Relaxed surfaces of Y5SnS4 (I4/m)

Miller indices refer to the conventional cell with roughly a = 9.0 Å, c = 5.7 Å. A slab's termination, or an adsorbate's site, needn't be the most stable one. Unless it was free, the lattice is the bulk crystal's, which may come from another functional.

A (001) slab (16 S, 4 Sn and 20 Y atoms), relaxed in r2SCAN+rVV10:
40
Lattice="8.9519 0 0 0 8.9519 0 0 0 23.8289" pbc="T T F"
Sn 4.476 4.476 7.066
S 6.279 0.877 7.666
S 0.877 2.673 7.666
S 8.075 6.279 7.666
S 2.673 8.075 7.666
Y 0 0 7.776
Y 3.549 1.747 7.863
Y 7.205 3.549 7.863
Y 1.747 5.402 7.863
Y 5.402 7.205 7.863
Y 4.476 4.476 10.301
Y 6.166 0.945 10.548
S 3.551 1.786 10.519
Y 0.945 2.786 10.548
S 7.166 3.551 10.519
S 1.786 5.401 10.519
Y 8.007 6.166 10.548
S 5.401 7.166 10.519
Y 2.786 8.007 10.548
Sn 0 0 10.605
Sn 4.476 4.476 13.224
S 6.262 0.925 13.309
Y 3.531 1.69 13.281
S 0.925 2.69 13.309
Y 7.262 3.531 13.281
Y 1.69 5.421 13.281
S 8.027 6.262 13.309
Y 5.421 7.262 13.281
S 2.69 8.027 13.309
Y 0 0 13.528
Y 6.223 0.926 15.966
Y 0.926 2.729 15.966
Y 8.025 6.223 15.966
Y 2.729 8.025 15.966
Y 4.476 4.476 16.053
S 3.599 1.803 16.163
S 7.149 3.599 16.163
S 1.803 5.353 16.163
S 5.353 7.149 16.163
Sn 0 0 16.763

A (001) slab with S4SnY3 beyond the crystal's formula (32 S, 8 Sn and 38 Y atoms), relaxed in r2SCAN+rVV10:
78
Lattice="8.9519 0 0 0 17.9038 0 0 0 23.8289" pbc="T T F"
Sn 4.447 13.429 7.093
Sn 4.55 4.554 7.184
S 6.3 0.87 7.67
S 0.918 2.658 7.677
S 8.17 6.186 7.71
S 2.477 8.127 7.667
S 6.268 9.953 7.743
S 0.856 11.623 7.679
S 8.076 15.257 7.65
S 2.68 17.049 7.677
Y 0.015 0 7.79
Y 3.595 1.775 7.845
Y 7.247 3.548 7.829
Y 1.798 5.414 7.803
Y 8.81 8.884 7.766
Y 3.559 10.638 7.808
Y 7.207 12.539 7.853
Y 1.729 14.369 7.876
Y 5.399 16.162 7.866
Y 4.514 4.554 10.273
Y 4.485 13.445 10.303
Y 6.173 0.93 10.549
S 3.567 1.794 10.512
S 7.181 3.564 10.497
S 1.799 5.407 10.487
Y 8.002 6.194 10.518
S 5.4 7.185 10.521
Y 2.796 8.011 10.482
Y 6.167 9.845 10.518
S 3.558 10.745 10.481
Y 0.918 11.75 10.542
S 7.157 12.513 10.526
S 1.784 14.351 10.546
Y 8.015 15.133 10.513
S 5.403 16.12 10.533
Y 2.782 16.955 10.54
Sn 0.008 0.013 10.627
Y 0.957 2.79 10.553
Sn 0.01 8.964 10.608
Sn 4.468 4.463 13.202
Sn 4.466 13.416 13.221
S 6.247 0.912 13.331
Y 3.519 1.686 13.276
S 0.909 2.681 13.317
Y 7.255 3.546 13.28
Y 1.694 5.424 13.289
S 8.025 6.26 13.296
Y 5.413 7.247 13.316
S 2.692 8.029 13.283
S 6.271 9.867 13.302
Y 3.558 10.63 13.287
S 0.918 11.635 13.348
Y 7.261 12.535 13.311
Y 1.68 14.368 13.346
S 8.028 15.194 13.308
Y 5.426 16.186 13.31
S 2.677 16.973 13.342
Y 8.943 8.935 13.526
Y 8.914 17.826 13.556
Y 6.181 0.928 16
Y 0.881 2.701 15.983
Y 4.461 4.476 16.039
Y 8.029 6.218 15.962
Y 2.747 8.011 15.953
Y 6.221 9.841 15.976
Y 0.917 11.742 16.02
Y 2.678 16.966 16.026
S 7.159 12.427 16.086
Y 4.618 13.496 16.063
S 5.258 16.194 16.119
S 3.558 1.818 16.152
S 7.128 3.606 16.158
S 1.796 5.331 16.152
S 5.352 7.123 16.179
S 3.62 10.756 16.15
S 1.999 14.253 16.162
Sn 8.878 17.826 16.645
Sn 0.029 8.951 16.736

A (001) slab with S2 beyond the crystal's formula (34 S, 8 Sn and 40 Y atoms), relaxed in r2SCAN+rVV10:
82
Lattice="8.9519 0 0 0 17.9038 0 0 0 29.5148" pbc="T T F"
S 3.653 6.131 8.33
Sn 8.928 17.893 9.914
Sn 0.042 8.953 9.993
Y 2.838 7.777 10.172
Y 4.397 4.609 10.28
S 3.573 1.817 10.503
S 7.117 3.612 10.495
S 3.628 10.75 10.477
S 7.177 12.568 10.516
S 1.814 14.317 10.513
S 5.346 16.114 10.519
Y 4.488 13.441 10.609
Y 6.203 0.949 10.69
Y 0.882 2.706 10.711
S 1.63 5.296 10.737
Y 8.014 6.219 10.683
S 5.508 7.284 10.732
Y 6.27 9.915 10.718
Y 0.959 11.693 10.688
Y 8.029 15.178 10.714
Y 2.717 16.991 10.7
Y 8.938 0.001 13.153
S 2.691 8.019 13.197
Y 0.057 8.953 13.23
S 6.245 0.927 13.348
Sn 4.467 4.485 13.308
S 8.031 6.281 13.345
Y 3.514 1.718 13.394
S 0.895 2.681 13.381
Y 7.236 3.543 13.38
Y 5.386 7.266 13.42
S 6.303 9.883 13.373
Y 3.563 10.637 13.361
S 0.946 11.632 13.35
Y 7.284 12.5 13.405
Sn 4.49 13.426 13.437
Y 1.7 14.36 13.391
S 8.037 15.222 13.366
Y 5.413 16.217 13.388
S 2.683 16.986 13.358
Y 1.694 5.387 13.455
Sn 8.938 0.002 16.078
Y 6.143 0.928 16.11
S 7.125 3.545 16.142
Y 8.042 6.162 16.094
Y 2.782 8.041 16.06
Y 6.191 9.885 16.135
S 3.581 10.747 16.134
Y 0.961 11.71 16.121
Y 8.015 15.115 16.126
S 5.391 16.11 16.149
Y 2.776 16.972 16.123
S 3.53 1.796 16.165
Y 0.913 2.791 16.154
S 5.397 7.147 16.169
Sn 0.009 8.943 16.207
S 7.183 12.501 16.167
S 1.793 14.346 16.157
Y 4.419 4.475 16.285
S 1.785 5.409 16.318
Y 4.49 13.427 16.361
Y 3.517 1.735 18.827
Y 7.158 3.513 18.797
S 7.92 6.144 18.782
Y 5.414 7.209 18.832
S 2.846 8.132 18.778
Y 3.594 10.722 18.804
Y 7.225 12.479 18.824
Y 1.759 14.34 18.815
Y 5.399 16.153 18.801
Y 8.94 17.891 18.906
S 6.251 0.86 18.999
S 0.848 2.678 19.037
S 6.311 9.816 19.02
S 0.903 11.611 19.012
S 8.081 15.218 18.995
S 2.662 17.015 19.002
Y 0.079 8.818 19.235
Y 1.638 5.651 19.343
Sn 4.434 4.475 19.522
Sn 4.5 13.438 19.6
S 0.823 7.297 21.184
